Relaxed structures: P63/mmc MoS2(0001) on P-62m CaAgAs(10-10)

7 cells of MoS2(0001) on 2 of CaAgAs(10-10), with [1-540] along [1-213]; the film is strained by +1.5% and −1.3% in the plane and +0.5% along its normal. The learned potential PET-MAD placed the film on the substrate, for up to three pairs of terminations. DFT then relaxed up to 6 Å on each side of the interface, with the rest of the substrate held and the rest of the film rigid, and the same atoms of each slab alone.

The strained slab of P63/mmc MoS2(0001) alone (28 Mo and 56 S atoms), relaxed in r2SCAN+rVV10:
84
Lattice="4.2642 7.1804 0 -4.2642 7.1804 0 0 0 35.84" pbc="T T F"
S -1.04 2.729 7.091
S 2.006 3.756 7.091
S -0.43 5.807 7.09
S 2.615 6.833 7.089
S -2.867 7.859 7.091
S 0.177 8.885 7.091
S 0.787 11.962 7.09
Mo -0.426 1.014 8.644
Mo 0.183 4.092 8.645
Mo -2.253 6.144 8.644
Mo 0.793 7.17 8.644
Mo -1.645 9.222 8.645
Mo 1.401 10.247 8.644
Mo -1.035 12.299 8.645
S -1.041 2.73 10.198
S 2.004 3.757 10.199
S -0.432 5.808 10.198
S 2.613 6.833 10.199
S -2.869 7.859 10.198
S 0.176 8.886 10.198
S 0.786 11.962 10.199
S -0.438 1.022 13.249
S 0.171 4.099 13.249
S -2.266 6.151 13.249
S 0.78 7.176 13.249
S -1.657 9.228 13.249
S 1.389 10.254 13.249
S -1.048 12.305 13.249
Mo -1.054 2.735 14.804
Mo 1.992 3.76 14.804
Mo -0.444 5.812 14.804
Mo 2.602 6.838 14.804
Mo -2.881 7.864 14.804
Mo 0.165 8.889 14.804
Mo 0.774 11.967 14.804
S -0.439 1.021 16.359
S 0.17 4.098 16.359
S -2.267 6.149 16.359
S 0.779 7.175 16.359
S -1.657 9.227 16.359
S 1.388 10.253 16.359
S -1.048 12.304 16.359
S -1.053 2.731 19.479
S 1.993 3.757 19.479
S -0.444 5.809 19.479
S 2.602 6.834 19.479
S -2.88 7.86 19.479
S 0.166 8.886 19.479
S 0.775 11.963 19.479
Mo -0.437 1.018 21.034
Mo 0.172 4.096 21.034
Mo -2.265 6.147 21.034
Mo 0.781 7.173 21.034
Mo -1.656 9.224 21.034
Mo 1.39 10.25 21.034
Mo -1.047 12.302 21.034
S -1.052 2.732 22.589
S 1.994 3.757 22.589
S -0.442 5.809 22.589
S 2.603 6.835 22.589
S -2.879 7.86 22.589
S 0.167 8.886 22.589
S 0.776 11.963 22.589
S -0.453 1.027 25.641
S 0.156 4.104 25.641
S -2.28 6.155 25.641
S 0.766 7.181 25.641
S -1.671 9.233 25.641
S 1.375 10.259 25.641
S -1.062 12.31 25.641
Mo -1.069 2.738 27.195
Mo 1.977 3.764 27.195
Mo -0.46 5.816 27.195
Mo 2.586 6.841 27.195
Mo -2.896 7.867 27.195
Mo 0.15 8.893 27.195
Mo 0.759 11.97 27.195
S -0.453 1.025 28.751
S 0.156 4.102 28.751
S -2.28 6.154 28.751
S 0.766 7.18 28.751
S -1.671 9.231 28.751
S 1.375 10.257 28.751
S -1.062 12.309 28.751

The interface (24 Ag, 24 As, 24 Ca, 28 Mo and 56 S atoms), relaxed in r2SCAN+rVV10:
156
Lattice="4.2642 7.1804 0 -4.2642 7.1804 0 0 0 61.44" pbc="T T F"
Ca -0.002 1.94 6.826
Ca -0.002 9.12 6.826
As -2.134 7.3 7.215
As 2.13 7.3 7.215
Ag -2.136 4.766 7.955
Ag 2.128 4.766 7.955
As -0.002 3.612 9.244
Ca -0.002 6.623 9.249
As -0.002 10.793 9.244
Ca -0.002 13.804 9.249
Ag -2.133 9.016 9.322
Ag 2.131 9.016 9.322
Ag -2.132 4.492 10.865
Ag 2.132 4.492 10.865
As -2.133 7.19 11.385
As 2.131 7.19 11.385
Ca 0 2.104 11.852
Ca 0 9.285 11.852
Ca 0 5.695 12.924
Ca 0 12.875 12.924
As -2.132 3.59 13.425
As 2.132 3.59 13.425
Ag -2.132 8.076 13.946
Ag 2.132 8.076 13.946
As 0 0 15.497
Ca 0 2.971 15.497
Ag -2.132 5.388 15.497
Ag 2.132 5.388 15.497
As 0 7.18 15.497
Ca 0 10.152 15.497
Ag -2.132 8.076 17.049
Ag 2.132 8.076 17.049
As -2.132 3.59 17.57
As 2.132 3.59 17.57
Ca 0 5.695 18.071
Ca 0 12.875 18.071
Ca 0 2.104 19.142
Ca 0 9.285 19.142
As -2.132 7.18 19.643
As 2.132 7.18 19.643
Ag -2.132 4.486 20.164
Ag 2.132 4.486 20.164
As 0 3.59 21.716
Ca 0 6.562 21.716
Ag -2.132 8.979 21.716
Ag 2.132 8.979 21.716
As 0 10.771 21.716
Ca 0 13.742 21.716
Ag -2.132 4.486 23.268
Ag 2.132 4.486 23.268
As -2.132 7.18 23.788
As 2.132 7.18 23.788
Ca 0 2.104 24.289
Ca 0 9.285 24.289
Ca 0.002 5.684 25.373
Ca -0.005 12.865 25.377
As -2.135 10.76 25.831
As 2.13 10.772 25.829
Ag -2.139 8.045 26.346
Ag 2.135 8.059 26.351
Ag -2.135 5.409 27.929
Ag 2.13 5.371 27.927
Ca -0.014 2.991 27.965
As 4.238 7.137 28.003
As 0.018 7.152 27.981
Ca 0.002 10.169 27.963
Ag -2.142 8.264 29.25
Ag 2.129 8.307 29.301
As 2.104 3.606 29.922
As -2.121 3.672 29.929
Ca 0.038 5.524 30.549
Ca -0.045 12.597 30.562
S -0.924 4.595 33.034
S 2.13 5.635 32.981
S -3.35 6.668 33.002
S -0.309 7.676 32.971
S 2.746 8.709 32.978
S -2.743 9.733 32.995
S 0.286 10.768 32.989
Mo -2.122 8.032 34.547
Mo 0.924 9.048 34.523
Mo -1.533 11.089 34.55
Mo -0.291 2.875 34.553
Mo -2.748 4.938 34.556
Mo 0.31 5.974 34.563
Mo 3.346 7.006 34.554
S -0.918 4.601 36.106
S 2.131 5.632 36.102
S -3.354 6.664 36.099
S -0.302 7.694 36.094
S 2.726 8.711 36.101
S -2.743 9.73 36.114
S 0.295 10.75 36.095
S -0.286 2.885 39.208
S -2.722 4.936 39.208
S 0.323 5.962 39.208
S 3.369 6.988 39.208
S -2.113 8.014 39.208
S 0.933 9.04 39.208
S -1.504 11.091 39.208
Mo -0.901 4.598 40.762
Mo 2.145 5.623 40.762
Mo -3.338 6.649 40.762
Mo -0.292 7.675 40.762
Mo 2.754 8.701 40.762
Mo -2.728 9.727 40.762
Mo 0.317 10.752 40.762
S -0.286 2.884 42.318
S -2.723 4.935 42.318
S 0.323 5.961 42.318
S 3.369 6.987 42.318
S -2.114 8.012 42.318
S 0.932 9.038 42.318
S -1.505 11.09 42.318
S -0.9 4.594 45.438
S 2.146 5.62 45.438
S -3.337 6.646 45.438
S -0.291 7.672 45.438
S 2.755 8.697 45.438
S -2.728 9.723 45.438
S 0.318 10.749 45.438
Mo -0.285 2.881 46.993
Mo -2.721 4.933 46.993
Mo 0.324 5.959 46.993
Mo 3.37 6.984 46.993
Mo -2.112 8.01 46.993
Mo 0.934 9.036 46.993
Mo -1.503 11.087 46.993
S -0.899 4.595 48.548
S 2.147 5.62 48.548
S -3.336 6.646 48.548
S -0.29 7.672 48.548
S 2.756 8.698 48.548
S -2.727 9.723 48.548
S 0.319 10.749 48.548
S -0.3 2.89 51.6
S -2.737 4.941 51.6
S 0.309 5.967 51.6
S 3.355 6.993 51.6
S -2.128 8.019 51.6
S 0.918 9.044 51.6
S -1.518 11.096 51.6
Mo -0.916 4.601 53.154
Mo 2.13 5.627 53.154
Mo -3.353 6.653 53.154
Mo -0.307 7.679 53.154
Mo 2.739 8.704 53.154
Mo -2.743 9.73 53.154
Mo 0.302 10.756 53.154
S -0.3 2.888 54.709
S -2.737 4.94 54.709
S 0.309 5.965 54.709
S 3.355 6.991 54.709
S -2.128 8.017 54.709
S 0.918 9.043 54.709
S -1.518 11.094 54.709

The interface (24 Ag, 24 As, 24 Ca, 28 Mo and 56 S atoms), relaxed in r2SCAN+rVV10:
156
Lattice="4.2642 7.1804 0 -4.2642 7.1804 0 0 0 60.48" pbc="T T F"
Ag -2.136 8.409 6.628
Ag 2.128 8.409 6.628
As -2.13 3.754 6.857
As 2.134 3.754 6.857
Ca 0.002 5.638 7.224
Ca 0.002 12.818 7.224
Ca -0.003 2.271 8.454
Ca -0.003 9.451 8.454
As -2.133 7.157 8.899
As 2.131 7.157 8.899
Ag -2.136 4.495 9.451
Ag 2.128 4.495 9.451
As 0 3.614 11.033
Ca -0.001 6.577 10.957
Ag -2.131 8.998 10.977
Ag 2.133 8.998 10.977
As 0 10.794 11.033
Ca -0.001 13.757 10.957
Ag -2.132 4.486 12.507
Ag 2.132 4.486 12.507
As -2.132 7.18 13.028
As 2.132 7.18 13.028
Ca 0 2.104 13.529
Ca 0 9.285 13.529
Ca 0 5.695 14.601
Ca 0 12.875 14.601
As -2.132 3.59 15.101
As 2.132 3.59 15.101
Ag -2.132 8.076 15.622
Ag 2.132 8.076 15.622
As 0 0 17.174
Ca 0 2.971 17.174
Ag -2.132 5.388 17.174
Ag 2.132 5.388 17.174
As 0 7.18 17.174
Ca 0 10.152 17.174
Ag -2.132 8.076 18.726
Ag 2.132 8.076 18.726
As -2.132 3.59 19.247
As 2.132 3.59 19.247
Ca 0 5.695 19.747
Ca 0 12.875 19.747
Ca 0 2.104 20.819
Ca 0 9.285 20.819
As -2.132 7.18 21.32
As 2.132 7.18 21.32
Ag -2.132 4.486 21.841
Ag 2.132 4.486 21.841
As 0 3.59 23.392
Ca 0 6.562 23.392
Ag -2.132 8.979 23.392
Ag 2.132 8.979 23.392
As 0 10.771 23.392
Ca 0 13.742 23.392
Ag -2.132 4.486 24.944
Ag 2.132 4.486 24.944
As -2.135 7.188 25.408
As 2.131 7.188 25.402
Ca -0.001 2.086 26.016
Ca -0.006 9.267 25.994
Ca 0.002 5.661 26.947
Ca -0.008 12.877 26.979
As -2.119 10.781 27.646
As 2.116 10.762 27.637
Ag -2.137 8.135 27.981
Ag 2.115 8.112 27.967
Ag -2.201 5.638 29.325
As -0.01 7.202 29.345
As -0.009 0.184 29.376
Ag 2.178 5.646 29.394
Ca 0 3.061 29.747
Ca -0.015 10.055 29.706
S 1.782 3.176 32.226
S -0.672 5.24 32.24
S 2.372 6.262 32.242
S -3.087 7.294 32.281
S -0.066 8.346 32.291
S 2.97 9.336 32.253
S 0.557 11.398 32.261
Mo -0.052 3.529 33.808
Mo -2.479 5.588 33.819
Mo 0.559 6.605 33.802
Mo 3.612 7.615 33.806
Mo -1.879 8.65 33.84
Mo 1.166 9.685 33.847
Mo -1.28 11.742 33.805
S -1.261 2.158 35.365
S 1.765 3.199 35.364
S -0.662 5.24 35.364
S 2.372 6.266 35.362
S -3.109 7.287 35.385
S -0.055 8.308 35.388
S 0.543 11.41 35.373
S -0.037 3.518 38.473
S -2.473 5.57 38.473
S 0.573 6.596 38.473
S 3.618 7.622 38.473
S -1.864 8.647 38.473
S 1.182 9.673 38.473
S -1.255 11.725 38.473
Mo -1.261 2.154 40.027
Mo 1.785 3.18 40.027
Mo -0.652 5.231 40.027
Mo 2.394 6.257 40.027
Mo -3.088 7.283 40.027
Mo -0.043 8.309 40.027
Mo 0.567 11.386 40.027
S -0.037 3.517 41.583
S -2.474 5.569 41.583
S 0.572 6.595 41.583
S 3.618 7.62 41.583
S -1.865 8.646 41.583
S 1.181 9.672 41.583
S -1.256 11.723 41.583
S -1.26 2.151 44.702
S 1.786 3.176 44.702
S -0.651 5.228 44.702
S 2.395 6.254 44.702
S -3.088 7.279 44.702
S -0.042 8.305 44.702
S 0.567 11.383 44.702
Mo -0.036 3.515 46.257
Mo -2.472 5.566 46.257
Mo 0.574 6.592 46.257
Mo 3.619 7.618 46.257
Mo -1.863 8.644 46.257
Mo 1.183 9.669 46.257
Mo -1.254 11.721 46.257
S -1.259 2.151 47.813
S 1.787 3.177 47.813
S -0.65 5.228 47.813
S 2.396 6.254 47.813
S -3.087 7.28 47.813
S -0.041 8.306 47.813
S 0.568 11.383 47.813
S -0.051 3.523 50.864
S -2.488 5.575 50.864
S 0.558 6.601 50.864
S 3.604 7.626 50.864
S -1.879 8.652 50.864
S 1.167 9.678 50.864
S -1.269 11.729 50.864
Mo -1.276 2.158 52.419
Mo 1.77 3.183 52.419
Mo -0.667 5.235 52.419
Mo 2.379 6.261 52.419
Mo -3.104 7.287 52.419
Mo -0.058 8.312 52.419
Mo 0.551 11.39 52.419
S -0.051 3.522 53.974
S -2.488 5.573 53.974
S 0.558 6.599 53.974
S 3.604 7.625 53.974
S -1.879 8.65 53.974
S 1.167 9.676 53.974
S -1.269 11.728 53.974
